Relaxed crystal structures

Ga2Ti2O7 (P21/c), relaxed in r2SCANh:
{"group": "P2_1/c", "cell": {"a": 5.195, "b": 9.795, "c": 5.443, "beta": 98.75}, "sites": [["Ga", "4e", 0.3327, 0.1873, 0.6561], ["Ti", "4e", 0.1672, 0.6162, 0.3272], ["O", "2a", 0, 0, 0], ["O", "4e", 0.0964, 0.2235, 0.345], ["O", "4e", 0.3091, 0.0014, 0.6479], ["O", "4e", 0.4313, 0.717, 0.5232]]}

Ti3Sn7O20 (Cmmm), relaxed in r2SCANh:
{"group": "Cmmm", "cell": {"a": 6.633, "b": 6.639, "c": 15.622}, "sites": [["Ti", "2a", 0, 0, 0], ["Ti", "4l", 0, 0.5, 0.2996], ["Sn", "2c", 0.5, 0, 0.5], ["Sn", "4k", 0, 0, 0.1993], ["Sn", "4k", 0, 0, 0.3976], ["Sn", "4l", 0, 0.5, 0.0995], ["O", "4h", 0.1942, 0, 0.5], ["O", "4i", 0, 0.2972, 0], ["O", "8n", 0, 0.3088, 0.2032], ["O", "8n", 0, 0.3091, 0.3956], ["O", "8o", 0.1913, 0, 0.0959], ["O", "8o", 0.2029, 0, 0.2987]]}

Na2Ti3O7 (P21/m), relaxed in r2SCANh:
{"group": "P2_1/m", "cell": {"a": 8.535, "b": 3.775, "c": 9.111, "beta": 101.76}, "sites": [["Na", "2e", -0.0012, 0.25, 0.1581], ["Na", "2e", 0.1812, 0.25, 0.5876], ["Ti", "2e", 0.5309, 0.25, 0.2802], ["Ti", "2e", 0.6472, 0.25, 0.985], ["Ti", "2e", 0.7495, 0.25, 0.676], ["O", "2e", 0.304, 0.25, 0.3172], ["O", "2e", 0.4154, 0.25, 0.0438], ["O", "2e", 0.5154, 0.25, 0.7534], ["O", "2e", 0.65, 0.25, 0.4622], ["O", "2e", 0.7185, 0.25, 0.1875], ["O", "2e", 0.8249, 0.25, 0.9088], ["O", "2e", 0.9441, 0.25, 0.6539]]}

Y2TiO5 (Pnma), relaxed in r2SCANh:
{"group": "Pnma", "cell": {"a": 10.322, "b": 3.681, "c": 11.217}, "sites": [["Y", "4c", 0.1156, 0.25, 0.2229], ["Y", "4c", 0.1362, 0.25, 0.5564], ["Ti", "4c", 0.1737, 0.25, 0.8808], ["O", "4c", 0.0068, 0.25, 0.8459], ["O", "4c", 0.225, 0.25, 0.0427], ["O", "4c", 0.2563, 0.25, 0.73], ["O", "4c", 0.2656, 0.25, 0.3835], ["O", "4c", 0.4944, 0.25, 0.1052]]}

Sc2TiO5 (Cmc21), relaxed in r2SCANh:
{"group": "Cmc2_1", "cell": {"a": 3.836, "b": 10.118, "c": 10.222}, "sites": [["Sc", "4a", 0, 0.1372, 0], ["Sc", "4a", 0, 0.1939, 0.3129], ["Ti", "4a", 0, 0.1333, 0.6227], ["O", "4a", 0, 0.0368, 0.1823], ["O", "4a", 0, 0.0541, 0.4554], ["O", "4a", 0, 0.2289, 0.8048], ["O", "4a", 0, 0.3006, 0.4959], ["O", "4a", 0, 0.3147, 0.1332]]}

Sc2TiO5 (Cmcm), relaxed in r2SCANh:
{"group": "Cmcm", "cell": {"a": 3.864, "b": 10.236, "c": 10.037}, "sites": [["Ti", "4c", 0, 0.1778, 0.25], ["Sc", "8f", 0, 0.142, 0.5651], ["O", "4c", 0, 0.7366, 0.25], ["O", "8f", 0, 0.0489, 0.1205], ["O", "8f", 0, 0.299, 0.084]]}

Ti2Si2O7 (C2/m), relaxed in r2SCANh:
{"group": "C2/m", "cell": {"a": 6.414, "b": 8.355, "c": 4.62, "beta": 102.87}, "sites": [["Ti", "4g", 0, 0.3094, 0], ["Si", "4i", 0.2261, 0, 0.408], ["O", "2c", 0, 0, 0.5], ["O", "4i", 0.3966, 0, 0.7258], ["O", "8j", 0.2357, 0.1596, 0.2084]]}
